Relaxed structures: P63/mmc InGaO3(0001) on R-3m Ba3P2O8(0001)

6 cells of InGaO3(0001) on 2 of Ba3P2O8(0001), with [01-10] along [1-210]; the film is strained by −3.1% and −3.1% in the plane and +2.8% along its normal. The learned potential PET-MAD placed the film on the substrate, for up to three pairs of terminations. DFT then relaxed up to 6 Å on each side of the interface, with the rest of the substrate held and the rest of the film rigid, and the same atoms of each slab alone.

The interface (18 Ba, 18 Ga, 18 In, 102 O and 12 P atoms), relaxed in r2SCAN+rVV10:
168
Lattice="5.575 0 0 0 9.6562 0 0 0 56" pbc="T T F"
Ba 2.788 4.827 7.554
Ba 0.001 9.655 7.554
O 2.78 0.162 7.98
O 1.535 2.342 7.987
O 4.044 2.331 7.989
O 5.567 4.99 7.98
O 1.256 7.159 7.989
O 4.322 7.17 7.987
P 2.786 1.609 8.523
P 5.573 6.437 8.523
Ba 0.001 3.222 10.024
Ba 2.788 8.05 10.024
O 2.785 1.602 10.066
O 2.788 4.827 10.079
O 5.572 6.43 10.066
O 0.001 9.655 10.079
P 0 0 11.618
P 2.788 4.828 11.618
O 0 1.455 12.14
O 1.528 4.101 12.14
O 4.047 4.101 12.14
O 2.787 6.283 12.14
O 1.26 8.929 12.14
O 4.315 8.929 12.14
Ba 2.787 1.609 12.68
Ba 0 6.438 12.68
Ba 0 3.219 14.406
Ba 2.787 8.047 14.406
O 1.26 0.727 14.946
O 4.315 0.727 14.946
O 2.787 3.373 14.946
O 1.528 5.556 14.946
O 4.047 5.556 14.946
O 0 8.201 14.946
P 0 0 15.476
P 2.787 4.828 15.476
O 0 0 17.011
Ba 2.787 1.609 17.027
O 0 3.219 17.043
O 2.787 4.828 17.011
Ba 0 6.438 17.027
O 2.787 8.047 17.043
P 0 3.219 18.577
P 2.787 8.047 18.577
O 1.26 2.491 19.108
O 4.315 2.491 19.108
O 0 4.673 19.108
O 1.528 7.319 19.108
O 4.047 7.319 19.108
O 2.787 9.502 19.108
Ba 0 0 19.648
Ba 2.787 4.828 19.648
Ba 2.787 1.609 21.373
Ba 0 6.438 21.373
O 5.557 1.759 21.908
O 1.245 3.946 21.905
O 4.295 3.95 21.905
O 2.798 6.591 21.898
O 1.534 8.774 21.912
O 4.06 8.777 21.907
P 5.557 3.218 22.428
P 2.798 8.046 22.43
O 2.693 1.562 23.979
O 5.549 3.221 23.966
Ba 2.741 4.852 24.024
O 0.085 6.458 24.004
O 2.81 8.034 23.969
Ba 0.024 9.642 24.039
P 2.746 1.608 25.523
P 0.02 6.435 25.55
O 4.035 0.922 26.024
O 2.737 3.07 26.011
O 4.324 5.693 26.013
O 1.521 0.88 26.117
O 1.254 5.704 26.121
O 5.569 7.878 26.099
Ba 5.516 3.219 26.524
Ba 2.818 8.045 26.558
O 3.829 3.204 29.009
O 3.635 6.469 29.04
O 3.631 9.596 29.038
Ga 3.71 1.577 29.798
Ga 3.713 4.836 29.805
Ga 3.77 8.035 29.932
O 5.051 0.852 31.237
O 5.062 4.096 31.248
O 2.534 2.13 31.303
O 2.539 5.343 31.334
O 5.06 7.309 31.273
O 2.537 8.563 31.389
In 0.562 2.339 32.253
In 0.573 5.547 32.284
In 0.569 8.78 32.306
In 3.345 0.616 32.621
In 3.348 3.823 32.612
In 3.343 7.04 32.668
O 1.418 0.677 33.502
O 1.421 3.871 33.497
O 1.406 7.09 33.514
O 4.337 2.257 33.584
O 4.338 5.467 33.595
O 4.337 8.7 33.599
Ga 1.483 0.652 35.546
O 3.341 0.652 35.545
O 0.554 2.261 35.545
Ga 4.27 2.261 35.546
Ga 1.483 3.87 35.546
O 3.341 3.871 35.545
O 0.554 5.48 35.545
Ga 4.27 5.48 35.546
Ga 1.483 7.089 35.546
O 3.341 7.089 35.545
O 0.554 8.699 35.545
Ga 4.27 8.699 35.546
O 1.483 0.652 37.529
O 4.27 2.261 37.529
O 1.483 3.871 37.529
O 4.27 5.48 37.529
O 1.483 7.09 37.529
O 4.27 8.699 37.529
In 3.342 0.652 38.638
In 0.554 2.261 38.638
In 3.342 3.87 38.638
In 0.554 5.48 38.638
In 3.342 7.089 38.638
In 0.554 8.699 38.638
O 5.2 0.651 39.745
O 2.413 2.261 39.745
O 5.2 3.87 39.745
O 2.413 5.479 39.745
O 5.2 7.089 39.745
O 2.413 8.698 39.745
O 3.341 0.652 41.729
Ga 5.2 0.652 41.73
O 0.554 2.261 41.729
Ga 2.412 2.261 41.73
O 3.341 3.87 41.729
Ga 5.2 3.871 41.73
O 0.554 5.48 41.729
Ga 2.412 5.48 41.73
O 3.341 7.089 41.729
Ga 5.2 7.09 41.73
O 0.554 8.699 41.729
Ga 2.412 8.699 41.73
O 5.194 0.65 43.671
O 5.194 3.869 43.671
O 5.194 7.088 43.671
O 2.425 2.26 43.758
O 2.425 5.479 43.758
O 2.425 8.697 43.758
In 0.532 2.26 44.719
In 0.532 5.478 44.719
In 0.532 8.697 44.719
In 3.384 0.651 44.926
In 3.384 3.87 44.926
In 3.384 7.088 44.926
O 4.347 2.261 45.919
O 4.347 5.48 45.919
O 4.347 8.699 45.919
O 1.425 0.652 45.968
O 1.425 3.871 45.968
O 1.425 7.089 45.968
Ga 0.858 0.656 47.708
Ga 0.858 3.875 47.708
Ga 0.858 7.094 47.708
O 0.773 2.266 48.467
O 0.773 5.484 48.467
O 0.773 8.703 48.467

The strained slab of P63/mmc InGaO3(0001) alone (18 Ga, 18 In and 54 O atoms), relaxed in r2SCAN+rVV10:
90
Lattice="5.575 0 0 0 9.6562 0 0 0 33.6" pbc="T T F"
O 3.679 3.209 7.095
O 3.679 6.428 7.095
O 3.679 9.646 7.095
Ga 3.704 1.601 7.878
Ga 3.704 4.819 7.878
Ga 3.704 8.038 7.878
O 5.045 0.861 9.328
O 5.045 4.08 9.328
O 5.045 7.298 9.328
O 2.515 2.13 9.409
O 2.515 5.349 9.409
O 2.515 8.568 9.409
In 0.548 2.342 10.337
In 0.548 5.561 10.337
In 0.548 8.78 10.337
In 3.328 0.607 10.679
In 3.327 3.825 10.679
In 3.327 7.044 10.679
O 1.401 0.661 11.572
O 1.401 3.879 11.572
O 1.401 7.098 11.572
O 4.315 2.257 11.656
O 4.314 5.476 11.656
O 4.314 8.695 11.656
Ga 1.463 0.654 13.598
O 3.321 0.654 13.597
O 0.534 2.263 13.597
Ga 4.25 2.263 13.598
Ga 1.463 3.873 13.598
O 3.321 3.873 13.597
O 0.534 5.482 13.597
Ga 4.25 5.482 13.598
Ga 1.463 7.091 13.598
O 3.321 7.091 13.597
O 0.534 8.701 13.597
Ga 4.25 8.701 13.598
O 1.463 0.654 15.581
O 4.25 2.263 15.581
O 1.463 3.873 15.581
O 4.25 5.482 15.581
O 1.463 7.092 15.581
O 4.25 8.701 15.581
In 3.321 0.654 16.689
In 0.534 2.263 16.689
In 3.321 3.873 16.689
In 0.534 5.482 16.689
In 3.321 7.091 16.689
In 0.534 8.701 16.689
O 5.18 0.653 17.797
O 2.392 2.263 17.797
O 5.18 3.872 17.797
O 2.392 5.481 17.797
O 5.18 7.091 17.797
O 2.392 8.7 17.797
O 3.321 0.654 19.781
Ga 5.179 0.654 19.782
O 0.534 2.263 19.781
Ga 2.392 2.263 19.782
O 3.321 3.872 19.781
Ga 5.179 3.873 19.782
O 0.534 5.482 19.781
Ga 2.392 5.482 19.782
O 3.321 7.091 19.781
Ga 5.179 7.092 19.782
O 0.534 8.701 19.781
Ga 2.392 8.701 19.782
O 5.173 0.652 21.722
O 5.173 3.871 21.722
O 5.173 7.09 21.722
O 2.405 2.262 21.81
O 2.405 5.481 21.81
O 2.405 8.699 21.81
In 0.512 2.262 22.771
In 0.512 5.48 22.771
In 0.512 8.699 22.771
In 3.364 0.653 22.977
In 3.364 3.872 22.977
In 3.364 7.09 22.977
O 1.404 0.654 24.019
O 4.327 2.263 23.971
O 1.404 3.873 24.019
O 4.327 5.482 23.971
O 1.404 7.091 24.019
O 4.327 8.701 23.971
Ga 0.837 0.658 25.759
Ga 0.837 3.877 25.759
Ga 0.837 7.096 25.759
O 0.752 2.268 26.519
O 0.752 5.487 26.519
O 0.752 8.705 26.519
